Relaxed structures from a DFT study of interstitial H near the interface of amorphous Al2O3 on amorphous InGaZnO4

They can include metastable forms and reference structures, such as a clean host or a free molecule. Learned potentials proposed many of the starting structures, and made any amorphous part.

A periodic cell (Al52Ga20HIn20O158Zn20, charge +1), relaxed in r2SCAN:
271
Lattice="11 0 0 0 11 0 0 0 25.6374" pbc="T T T"
O 7.575 9.481 0.232
Ga 8.3 3.735 0.3
O 0.277 9.918 0.254
In 2.58 3.953 0.493
Zn 6.928 0.245 0.677
Zn 3.543 0.536 0.667
O 5.708 7.198 0.661
Ga 5.7 5.31 1.064
O 8.989 5.318 1.053
In 3.588 7.522 1.079
O 1.4 7.718 1.139
In 9.411 9.086 1.056
O 5.857 3.228 1.179
In 10.96 6.143 1.153
O 3.847 5.388 1.336
O 3.096 2.201 1.641
O 9.068 2.663 1.629
Zn 10.973 2.902 1.637
O 3.332 9.823 1.608
O 0.404 0.977 1.749
Zn 1.457 9.633 1.854
O 0.927 4.476 2.185
O 5.82 0.279 2.364
O 9.637 7.533 2.536
O 8.785 10.582 2.501
Ga 5.777 2.111 2.567
O 6.405 5.587 2.854
Zn 8.441 5.803 2.882
Ga 10.361 0.308 3.086
O 4.313 7.726 3.098
Ga 2.842 2.026 3.431
Zn 8.83 2.881 3.523
O 0.384 9.727 3.51
In 4.264 9.904 3.494
O 1.046 6.727 3.725
O 7.13 2.08 3.846
O 4.591 2.693 3.894
Zn 4.973 4.721 3.934
Ga 1.335 4.884 3.971
Ga 10.713 7.976 3.985
O 2.901 0.378 4.192
O 9.321 4.578 4.228
In 7.383 10.935 4.164
Zn 2.871 7.134 4.261
In 6.042 7.37 4.288
O 1.644 3.014 4.363
O 10.087 1.461 4.499
O 5.991 9.452 4.546
O 3.2 5.203 4.566
O 7.927 6.979 5.022
Zn 1.582 10.199 5.038
O 2.937 8.844 5.127
Ga 5.75 2.462 5.484
O 6.165 4.279 5.488
Zn 0.146 2.93 5.642
O 8.719 10.067 5.555
O 10.64 8.12 5.793
O 0.838 4.891 5.897
In 8.247 5.073 5.909
O 6.754 1.048 6.089
O 5.069 6.857 6.115
In 2.792 4.037 6.369
In 9.768 0.533 6.501
O 4.191 2.335 6.598
In 8.671 8.236 6.648
Zn 0.274 6.513 6.738
O 0.798 10.735 6.74
In 3.865 8.302 6.918
O 9.768 2.616 7.022
Zn 2.773 0.936 7.078
O 1.507 2.5 7.174
O 4.163 10.407 7.29
Zn 5.608 5.425 7.353
O 9.393 6.28 7.419
O 1.737 7.661 7.604
O 7.396 4.472 7.725
In 6.353 10.814 7.688
O 7.071 8.829 7.873
Ga 0.808 9.266 7.884
O 3.982 4.521 8.021
O 8.44 0.464 8.248
In 8.017 2.575 8.26
Ga 4.399 2.732 8.558
O 10.116 9.027 8.649
O 6.093 1.917 8.747
In 0.219 3.01 8.795
Zn 8.441 5.489 9.038
O 4.184 8.31 9.022
O 3.333 1.17 9.107
Ga 3.855 10.205 9.199
O 5.946 6.094 9.269
O 1.946 9.765 9.326
O 10.931 1.128 9.642
O 9.278 3.621 9.642
Zn 2.268 7.559 9.556
In 6.283 8.137 9.694
O 5.657 10.391 9.793
O 1.641 3.9 9.995
In 9.422 10.817 9.971
Zn 1.662 0.508 10.12
Ga 9.992 7.842 10.162
O 8.329 7.014 10.255
O 4.501 3.417 10.383
Ga 4.711 5.275 10.355
O 0.508 6.891 10.36
Zn 5.96 1.253 10.561
O 3.223 6.4 10.759
O 7.981 1.09 11.038
Ga 2.833 3.018 11.187
O 9.784 9.307 11.33
In 1.216 5.346 11.632
O 2.182 1.395 11.702
In 9.251 2.85 11.696
O 3.376 9.34 11.824
O 5.899 8.482 11.948
H 7.955 0.804 11.97
O 5.456 5.915 12.023
Zn 7.54 6.243 12.007
Ga 4.23 7.499 11.979
O 5.171 1.201 12.272
O 10.993 3.682 12.259
O 8.117 4.473 12.375
Zn 4.961 10.306 12.446
O 2.837 4.244 12.53
O 10.114 1.082 12.77
Ga 0.947 1.243 13.047
Ga 9.808 8.904 13.14
O 8.305 7.726 13.22
Ga 2.284 9.089 13.324
Zn 4.348 4.896 13.442
O 0.554 8.248 13.431
O 3.266 7.324 13.505
Ga 5.888 2.027 13.713
O 7.751 2.114 13.737
O 0.563 5.609 13.659
Ga 6.7 8.423 13.775
O 1.536 10.729 13.904
O 5.874 3.831 14.015
Al 7.754 4.013 14.045
Al 0.078 3.976 14.072
O 6.262 10.182 14.058
O 1.011 2.495 14.337
O 9.498 9.931 14.61
Al 0.645 6.97 14.682
In 9.321 1.074 14.811
O 9.436 3.724 14.824
O 7.489 5.556 15.012
O 3.138 9.223 15.089
O 5.742 7.591 15.208
O 4.14 5.684 15.345
Al 3.664 7.497 15.326
O 5.311 1.432 15.394
O 10.207 7.236 15.641
Al 1.971 10.429 15.649
Al 6.195 10.917 15.674
O 3.083 3.396 15.835
Al 5.848 5.664 15.809
O 1.992 6.769 15.75
Al 1.424 2.509 16.086
O 0.667 4.256 16.064
Al 2.464 5.042 16.089
Al 8.633 6.487 16.06
Al 9.834 8.979 16.101
O 7.834 0.297 16.226
O 2.269 0.989 16.311
O 8.177 8.25 16.344
Al 4.598 2.75 16.432
O 0.491 9.658 16.365
O 10.554 1.857 16.482
Al 9.831 3.558 16.667
O 5.761 4.084 16.771
O 5.534 9.738 16.788
Al 6.511 8.207 16.93
O 8.085 2.784 17.235
O 8.936 5.122 17.178
O 6.677 6.378 17.343
O 3.977 7.652 17.295
Al 7.294 4.298 17.623
O 2.744 10.152 17.697
Al 7.899 1.134 17.784
O 4.299 1.932 17.946
O 2.528 5.201 17.859
Al 4.203 9.3 17.856
O 1.549 2.575 18.061
Al 1.001 9.577 18.077
Al 2.641 1.044 18.153
Al 2.743 6.867 18.337
O 10.324 3.503 18.498
O 10.184 9.086 18.525
Al 10.89 1.779 18.638
O 1.381 7.941 18.563
O 6.482 0.519 18.65
Al 1.165 4.295 18.651
O 6.742 8.485 18.711
O 0.878 0.198 18.827
O 9.327 0.8 18.758
O 0.127 5.738 18.89
Al 7.211 6.773 19.141
Al 9.466 5.037 19.213
O 7.476 4.731 19.328
O 8.95 6.825 19.313
Al 10.702 7.429 19.266
Al 5.119 1.503 19.484
O 4.558 9.337 19.639
Al 9.483 10.284 19.649
Al 6.385 9.956 19.795
O 3.339 0.877 19.9
O 3.465 6.734 19.951
O 5.956 6.379 20.344
O 0.45 1.912 20.445
O 1.884 4.237 20.353
O 5.992 2.796 20.459
O 7.998 10.158 20.51
Al 0.978 0.196 20.715
Al 4.852 7.754 20.745
Al 6.159 4.617 20.788
O 5.575 0.343 20.89
O 9.773 4.708 20.945
O 2.066 9.751 20.852
O 0.106 7.474 20.999
Al 3.758 10.457 20.957
Al 2.955 5.47 21.066
O 10.451 10.356 21.077
Al 1.299 2.991 21.481
O 6.207 8.767 21.468
O 4.386 4.572 21.644
Al 6.603 1.655 21.819
Al 0.06 5.78 21.813
Al 1.664 8.168 21.771
O 3.62 8.246 22.009
Al 7.597 9.609 22.141
O 8.268 2.335 22.248
O 1.829 6.281 22.16
O 7.194 4.851 22.303
Al 8.877 4.184 22.39
O 0.998 0.47 22.532
O 2.695 2.454 22.507
O 0.439 3.971 22.64
O 3.868 10.928 22.768
Al 4.146 3.365 22.919
Al 10.611 10.237 22.868
O 7.002 0.101 23.017
O 9.066 9.074 22.997
O 5.612 2.387 23.133
O 9.798 5.934 23.101
Al 2.468 0.851 23.307
O 0.771 8.857 23.279
O 5.034 6.446 23.618
Al 4.152 7.916 23.636
Al 6.587 5.76 23.706
Al 5.356 10.836 23.742
Al 9.29 7.459 23.768
Al 8.701 1.708 23.866
O 10.001 0.526 24.193
O 9.314 3.532 24.204
O 7.59 7.162 24.2
Al 0.099 3.94 24.333
O 5.368 9.131 24.253
O 4.066 3.481 24.69
O 2.838 8.06 24.774
O 2.14 0.537 24.969
Al 5.717 2.648 25.023
Al 1.053 8.403 25.015
O 6.694 4.606 25.097
O 5.2 0.811 25.239
O 7.506 1.951 25.185
O 1.01 5.15 25.213
O 10.277 7.668 25.237
Al 6.565 8.223 25.197
O 0.578 2.583 25.357
Al 0.436 0.75 25.506

A periodic cell (Al52Ga20HIn20O158Zn20, charge +1), relaxed in r2SCAN:
271
Lattice="11 0 0 0 11 0 0 0 25.6374" pbc="T T T"
O 7.572 9.48 0.222
O 0.28 9.917 0.243
Ga 8.303 3.759 0.312
In 2.576 3.949 0.496
Zn 6.957 0.256 0.685
Zn 3.552 0.542 0.683
O 5.702 7.19 0.664
In 9.41 9.09 1.043
Ga 5.693 5.302 1.07
O 8.968 5.336 1.099
In 3.575 7.512 1.083
O 1.391 7.722 1.145
O 5.847 3.232 1.171
In 10.949 6.146 1.175
O 3.84 5.384 1.328
O 9.092 2.668 1.604
Zn 10.996 2.899 1.64
O 3.337 9.825 1.612
O 0.416 0.974 1.741
O 3.087 2.203 1.651
Zn 1.46 9.646 1.846
O 0.931 4.479 2.193
O 5.824 0.291 2.36
O 8.782 10.618 2.438
O 9.638 7.557 2.538
Ga 5.785 2.126 2.569
O 6.386 5.561 2.861
Zn 8.441 5.83 2.948
Ga 10.355 0.312 3.069
O 4.273 7.707 3.097
Ga 2.834 2.029 3.445
Zn 8.846 2.899 3.495
O 0.389 9.743 3.503
In 4.255 9.888 3.505
O 1.029 6.723 3.732
O 7.152 2.114 3.819
O 4.586 2.696 3.89
Zn 4.965 4.705 3.95
Ga 1.329 4.881 3.985
Ga 10.719 7.999 3.979
In 7.351 10.927 4.096
O 2.906 0.379 4.203
O 9.36 4.564 4.257
Zn 2.849 7.133 4.275
In 6.011 7.324 4.274
O 1.632 3.019 4.374
O 10.104 1.486 4.466
O 6.009 9.39 4.474
O 3.197 5.205 4.582
O 7.915 6.903 4.968
Zn 1.581 10.203 5.046
O 2.931 8.84 5.146
O 8.75 10.06 5.427
Ga 5.728 2.446 5.48
O 6.163 4.26 5.516
Zn 0.133 2.966 5.661
O 10.636 8.146 5.787
O 6.582 0.906 5.923
O 0.85 4.917 5.928
In 8.263 5.005 5.943
O 5.062 6.846 6.13
In 9.754 0.553 6.415
In 2.803 4.073 6.401
In 8.622 8.242 6.538
O 4.17 2.365 6.6
Zn 0.259 6.546 6.738
O 0.79 10.755 6.739
In 3.856 8.291 6.94
O 9.748 2.627 7.03
Zn 2.773 0.949 7.07
O 1.519 2.525 7.178
Zn 5.65 5.402 7.346
O 4.136 10.402 7.303
O 9.362 6.332 7.375
O 1.713 7.684 7.638
In 6.33 10.827 7.637
O 7.421 4.433 7.775
O 7.053 8.835 7.8
Ga 0.806 9.304 7.902
O 8.421 0.433 8.07
O 4.011 4.534 8.065
In 8.088 2.566 8.473
Ga 4.431 2.718 8.556
O 6.092 1.873 8.66
O 10.13 9.084 8.709
In 0.248 3.051 8.774
Zn 8.481 5.572 9.008
O 4.184 8.326 9.046
O 3.337 1.179 9.107
Ga 3.869 10.226 9.213
O 5.974 6.126 9.254
O 1.951 9.786 9.347
O 10.925 1.171 9.645
O 9.43 3.853 9.607
Zn 2.243 7.61 9.601
In 6.303 8.168 9.652
O 5.699 10.38 9.799
In 9.357 10.875 9.85
O 1.673 3.898 10.021
Zn 1.651 0.554 10.086
Ga 9.996 7.934 10.222
Ga 4.695 5.292 10.273
O 8.327 7.105 10.258
O 4.558 3.426 10.378
O 0.49 6.946 10.448
Zn 6.159 1.236 10.553
O 8.124 1.473 10.577
O 3.206 6.389 10.745
Ga 2.905 3.025 11.17
O 9.765 9.449 11.391
In 9.197 2.932 11.603
In 1.202 5.305 11.622
O 2.271 1.386 11.684
O 3.394 9.328 11.824
O 5.439 5.896 11.987
Zn 7.488 6.266 11.957
Ga 4.233 7.476 11.964
O 5.906 8.46 11.965
O 5.266 1.184 12.227
O 10.971 3.586 12.289
H 10.041 0.153 12.433
O 8.149 4.543 12.396
Zn 5.011 10.299 12.377
O 2.83 4.208 12.556
O 10.25 1.03 12.781
Ga 1.142 1.264 13.083
O 8.291 7.7 13.237
Ga 9.789 8.822 13.166
Ga 2.315 9.069 13.33
Zn 4.387 4.851 13.411
O 0.56 8.243 13.438
O 3.272 7.315 13.499
O 0.53 5.589 13.632
Ga 5.981 1.981 13.681
O 7.847 2.125 13.73
Ga 6.684 8.419 13.778
O 1.583 10.714 13.922
O 5.915 3.79 13.983
Al 7.777 4.031 14.046
Al 0.061 3.962 14.079
O 6.266 10.176 14.073
O 0.972 2.468 14.374
O 9.515 9.95 14.589
Al 0.652 6.944 14.666
In 9.304 1.086 14.897
O 9.442 3.736 14.857
O 7.488 5.553 15.028
O 3.145 9.194 15.106
O 5.745 7.584 15.224
O 4.154 5.662 15.331
Al 3.673 7.473 15.323
O 5.348 1.432 15.375
O 10.206 7.235 15.614
O 1.997 6.74 15.732
Al 1.995 10.402 15.684
Al 6.192 10.904 15.684
O 3.091 3.377 15.833
Al 5.853 5.67 15.824
Al 1.432 2.506 16.116
O 0.677 4.248 16.067
Al 2.482 5.026 16.089
Al 8.637 6.485 16.064
Al 9.841 8.98 16.081
O 7.833 0.278 16.258
O 2.27 0.982 16.315
O 8.19 8.253 16.345
Al 4.618 2.737 16.418
O 0.485 9.657 16.375
O 10.553 1.855 16.507
Al 9.841 3.568 16.688
O 5.768 4.081 16.769
O 5.532 9.729 16.801
Al 6.524 8.207 16.941
O 8.091 2.778 17.245
O 8.943 5.125 17.19
O 3.975 7.632 17.299
O 6.686 6.379 17.354
Al 7.299 4.295 17.628
O 2.74 10.137 17.684
Al 7.897 1.132 17.812
O 4.31 1.918 17.935
O 2.534 5.191 17.86
Al 4.199 9.28 17.861
O 1.554 2.572 18.068
Al 0.993 9.571 18.093
Al 2.648 1.037 18.158
Al 2.745 6.856 18.348
O 10.331 3.501 18.51
O 1.384 7.933 18.561
O 10.193 9.085 18.555
O 6.482 0.511 18.66
Al 10.894 1.776 18.66
Al 1.171 4.295 18.663
O 6.754 8.484 18.718
O 0.889 0.198 18.833
O 9.332 0.798 18.775
O 0.13 5.735 18.893
Al 9.469 5.035 19.227
Al 7.216 6.771 19.153
O 7.482 4.726 19.333
O 8.954 6.822 19.327
Al 10.707 7.425 19.279
Al 5.121 1.496 19.487
O 4.557 9.326 19.641
Al 9.481 10.281 19.67
Al 6.384 9.948 19.808
O 3.345 0.869 19.895
O 3.463 6.727 19.96
O 5.955 6.372 20.345
O 1.886 4.235 20.36
O 0.457 1.91 20.455
O 5.997 2.788 20.46
O 7.996 10.161 20.524
Al 0.982 0.192 20.728
Al 6.159 4.61 20.793
Al 4.851 7.746 20.755
O 5.571 0.336 20.893
O 2.069 9.748 20.852
O 9.78 4.701 20.954
O 0.114 7.468 21.007
Al 3.762 10.452 20.964
Al 2.957 5.466 21.078
O 10.454 10.359 21.091
Al 1.303 2.991 21.493
O 6.21 8.76 21.466
O 4.388 4.563 21.642
Al 6.604 1.645 21.83
Al 0.065 5.777 21.828
Al 1.667 8.168 21.782
O 3.62 8.247 22.014
O 1.834 6.278 22.172
Al 7.593 9.605 22.154
O 8.27 2.335 22.259
O 7.194 4.851 22.304
Al 8.875 4.188 22.398
O 1.006 0.467 22.541
O 2.7 2.449 22.507
O 0.448 3.977 22.649
O 3.87 10.925 22.772
Al 4.149 3.363 22.924
Al 10.613 10.239 22.882
O 6.99 0.094 23.02
O 9.067 9.075 23.004
O 5.615 2.389 23.135
O 9.792 5.935 23.102
Al 2.475 0.85 23.316
O 0.772 8.855 23.283
O 5.029 6.436 23.606
Al 4.148 7.907 23.643
Al 6.584 5.758 23.709
Al 9.284 7.458 23.773
Al 5.352 10.827 23.757
Al 8.711 1.722 23.881
O 10.006 0.533 24.196
O 9.319 3.541 24.212
O 7.583 7.164 24.199
Al 0.103 3.945 24.341
O 5.362 9.12 24.257
O 4.065 3.478 24.691
O 2.833 8.047 24.776
O 2.152 0.535 24.976
Al 5.718 2.643 25.025
Al 1.049 8.395 25.02
O 6.7 4.61 25.098
O 5.202 0.81 25.244
O 7.507 1.953 25.188
O 0.998 5.159 25.226
O 10.272 7.663 25.238
Al 6.56 8.22 25.207
O 0.596 2.585 25.35
Al 0.447 0.75 25.506

A periodic cell (Al52Ga20HIn20O158Zn20, charge -1), relaxed in r2SCAN:
271
Lattice="11 0 0 0 11 0 0 0 25.6374" pbc="T T T"
O 7.578 9.466 0.217
O 0.289 9.9 0.233
Ga 8.296 3.738 0.32
In 2.558 3.924 0.491
Zn 6.956 0.237 0.7
Zn 3.564 0.523 0.693
O 5.711 7.163 0.668
Ga 5.681 5.273 1.087
O 8.956 5.313 1.108
In 3.572 7.489 1.08
O 1.385 7.701 1.136
In 9.414 9.078 1.055
O 5.834 3.203 1.182
In 10.939 6.128 1.188
O 3.827 5.365 1.295
O 3.064 2.186 1.641
O 9.071 2.645 1.613
Zn 10.973 2.867 1.647
O 3.343 9.78 1.577
O 0.389 0.946 1.74
Zn 1.467 9.629 1.848
O 0.915 4.444 2.179
O 5.796 0.262 2.335
O 9.623 7.527 2.532
O 8.775 10.588 2.451
Ga 5.79 2.089 2.584
O 6.372 5.51 2.873
Zn 8.431 5.793 2.977
Ga 10.349 0.278 3.094
O 4.273 7.659 3.084
Ga 2.817 1.997 3.437
Zn 8.834 2.845 3.518
O 0.379 9.701 3.487
In 4.26 9.844 3.48
O 1.023 6.691 3.685
O 7.154 2.037 3.827
O 4.572 2.637 3.891
Zn 4.969 4.646 3.999
Ga 1.305 4.847 3.971
Ga 10.709 7.958 3.974
O 2.862 0.311 4.103
In 7.359 10.885 4.154
O 9.341 4.521 4.258
Zn 2.848 7.084 4.266
In 6.013 7.271 4.286
O 1.603 2.976 4.364
O 6.027 9.331 4.406
O 10.087 1.446 4.484
O 3.175 5.154 4.545
O 7.911 6.845 4.993
Zn 1.578 10.162 5.038
O 2.935 8.806 5.108
Ga 5.662 2.359 5.531
O 6.141 4.162 5.534
O 8.776 10.044 5.467
Zn 0.067 2.946 5.662
O 10.615 8.09 5.767
O 6.492 0.804 5.939
O 0.812 4.894 5.883
In 8.275 4.935 5.981
O 5.021 6.782 6.102
In 2.744 4.003 6.361
In 9.723 0.551 6.507
O 4.06 2.262 6.562
In 8.627 8.22 6.592
O 0.793 10.719 6.723
Zn 0.242 6.509 6.753
In 3.851 8.265 6.917
O 9.635 2.641 7
Zn 2.647 0.88 7.124
O 1.427 2.505 7.162
O 4.082 10.361 7.321
Zn 5.609 5.341 7.36
O 9.364 6.286 7.399
O 1.688 7.659 7.596
O 7.391 4.421 7.785
O 6.989 8.812 7.771
In 6.294 10.849 7.769
Ga 0.769 9.271 7.906
O 3.957 4.455 7.987
O 8.385 0.417 8.14
Ga 4.328 2.651 8.521
O 6 1.851 8.645
In 8.018 2.555 8.59
O 10.064 9.019 8.617
In 0.214 3.023 8.8
Zn 8.472 5.488 9.044
O 4.112 8.248 9.008
O 3.242 1.133 9.106
O 5.878 6.095 9.238
Ga 3.805 10.159 9.224
O 1.892 9.726 9.366
O 10.933 1.056 9.459
O 9.45 3.812 9.624
Zn 2.23 7.552 9.56
In 6.255 8.118 9.616
O 5.604 10.26 9.849
O 1.664 3.904 9.986
In 9.333 10.881 9.978
Zn 1.598 0.485 10.148
Ga 9.954 7.871 10.137
O 8.28 7.05 10.23
O 4.422 3.407 10.349
Ga 4.695 5.269 10.357
O 0.464 6.898 10.36
H 6.98 3.643 10.512
O 8.119 1.422 10.622
Zn 6.183 2.232 10.757
O 3.195 6.396 10.785
Ga 2.794 2.999 11.191
O 9.79 9.338 11.307
In 1.224 5.344 11.585
O 2.141 1.387 11.721
In 9.142 2.876 11.688
O 3.426 9.378 11.787
Zn 5.197 10.402 11.947
O 5.443 5.918 12.013
Zn 7.528 6.269 11.993
Ga 4.235 7.53 11.97
O 5.923 8.471 11.957
O 5.318 1.296 12.193
O 10.969 3.654 12.17
O 2.839 4.232 12.532
O 8.3 4.625 12.526
O 10.137 1.118 12.834
Ga 0.949 1.3 13.108
Ga 9.823 8.917 13.108
O 8.31 7.755 13.235
Ga 2.359 9.172 13.312
Zn 4.368 4.871 13.433
O 0.6 8.287 13.41
O 3.287 7.384 13.511
Ga 5.964 2.008 13.722
O 0.608 5.585 13.657
O 7.817 2.21 13.837
Ga 6.698 8.491 13.755
Al 10.994 3.981 13.911
O 1.561 10.777 13.939
O 5.903 3.835 13.995
Al 7.787 4.069 14.107
O 6.339 10.245 14.053
O 1.011 2.619 14.374
Al 0.701 6.986 14.628
O 9.525 9.916 14.606
In 9.322 1.043 14.814
O 9.504 3.862 14.895
O 7.484 5.574 15.087
O 3.142 9.248 15.122
O 5.77 7.63 15.232
O 4.16 5.708 15.343
Al 3.681 7.526 15.324
O 5.346 1.45 15.41
O 10.255 7.23 15.596
O 2.01 6.772 15.745
Al 1.974 10.446 15.674
Al 6.223 10.924 15.665
O 3.095 3.413 15.863
Al 5.848 5.711 15.854
Al 8.703 6.475 16.045
Al 1.417 2.541 16.131
Al 2.51 5.067 16.13
Al 9.868 8.961 16.066
O 7.86 0.291 16.255
O 2.261 1.012 16.329
Al 4.618 2.76 16.436
O 0.73 4.274 16.415
O 8.239 8.217 16.396
O 0.496 9.666 16.398
O 10.556 1.874 16.478
Al 9.863 3.579 16.705
O 5.762 4.105 16.786
O 5.568 9.759 16.806
Al 6.553 8.224 16.942
O 8.087 2.804 17.244
O 8.941 5.149 17.227
O 3.986 7.684 17.302
O 6.636 6.401 17.402
Al 7.298 4.319 17.633
O 2.753 10.174 17.721
Al 7.921 1.151 17.795
O 2.623 5.237 17.899
Al 4.223 9.327 17.855
O 4.313 1.935 17.953
O 1.558 2.546 18.129
Al 1.005 9.582 18.11
Al 2.652 1.053 18.173
Al 2.778 6.901 18.361
O 10.3 3.489 18.547
Al 1.144 4.332 18.499
O 1.4 7.949 18.586
O 10.206 9.085 18.584
O 6.505 0.537 18.671
Al 10.905 1.79 18.704
O 6.776 8.514 18.729
O 9.339 0.808 18.784
O 0.878 0.191 18.874
O 0.112 5.757 18.859
Al 9.47 5.042 19.23
Al 7.216 6.792 19.16
O 7.472 4.732 19.347
Al 10.707 7.432 19.287
O 8.949 6.83 19.376
Al 5.133 1.509 19.491
O 4.576 9.348 19.648
Al 9.495 10.292 19.676
Al 6.403 9.974 19.805
O 3.36 0.881 19.914
O 3.481 6.766 19.979
O 1.849 4.273 20.315
O 5.967 6.393 20.369
O 0.443 1.896 20.503
O 6.001 2.798 20.47
O 8.008 10.178 20.537
Al 0.98 0.184 20.756
Al 6.166 4.622 20.788
Al 4.865 7.766 20.767
O 5.588 0.348 20.903
O 2.079 9.748 20.868
O 9.786 4.702 20.96
Al 2.95 5.466 21.039
O 0.131 7.457 21.013
Al 3.77 10.461 20.969
O 10.452 10.349 21.114
Al 1.312 3.028 21.453
O 6.218 8.775 21.487
O 4.38 4.564 21.625
Al 6.606 1.655 21.831
Al 0.083 5.767 21.826
Al 1.682 8.159 21.785
O 3.635 8.263 22.029
O 1.857 6.275 22.173
Al 7.605 9.613 22.159
O 8.272 2.33 22.258
O 7.196 4.846 22.31
Al 8.878 4.186 22.397
O 2.696 2.451 22.486
O 1.013 0.431 22.573
O 0.467 3.982 22.65
O 3.88 10.935 22.778
Al 4.145 3.365 22.912
Al 10.618 10.219 22.898
O 7.001 0.097 23.036
O 9.066 9.063 23.016
O 5.618 2.4 23.134
O 9.804 5.927 23.105
Al 2.481 0.86 23.321
O 0.769 8.826 23.288
O 5.031 6.422 23.61
Al 4.152 7.893 23.649
Al 6.583 5.741 23.72
Al 9.285 7.445 23.778
Al 5.359 10.813 23.76
Al 8.703 1.707 23.88
O 9.998 0.52 24.203
O 9.316 3.532 24.208
O 7.586 7.143 24.207
Al 0.099 3.936 24.337
O 5.364 9.107 24.27
O 4.051 3.46 24.682
O 2.831 8.023 24.773
O 2.16 0.543 24.984
Al 5.71 2.634 25.027
Al 1.048 8.37 25.024
O 6.688 4.584 25.103
O 5.202 0.802 25.237
O 7.504 1.944 25.189
O 0.986 5.15 25.227
O 10.264 7.649 25.246
Al 6.564 8.201 25.216
O 0.584 2.573 25.349
Al 0.449 0.735 25.509
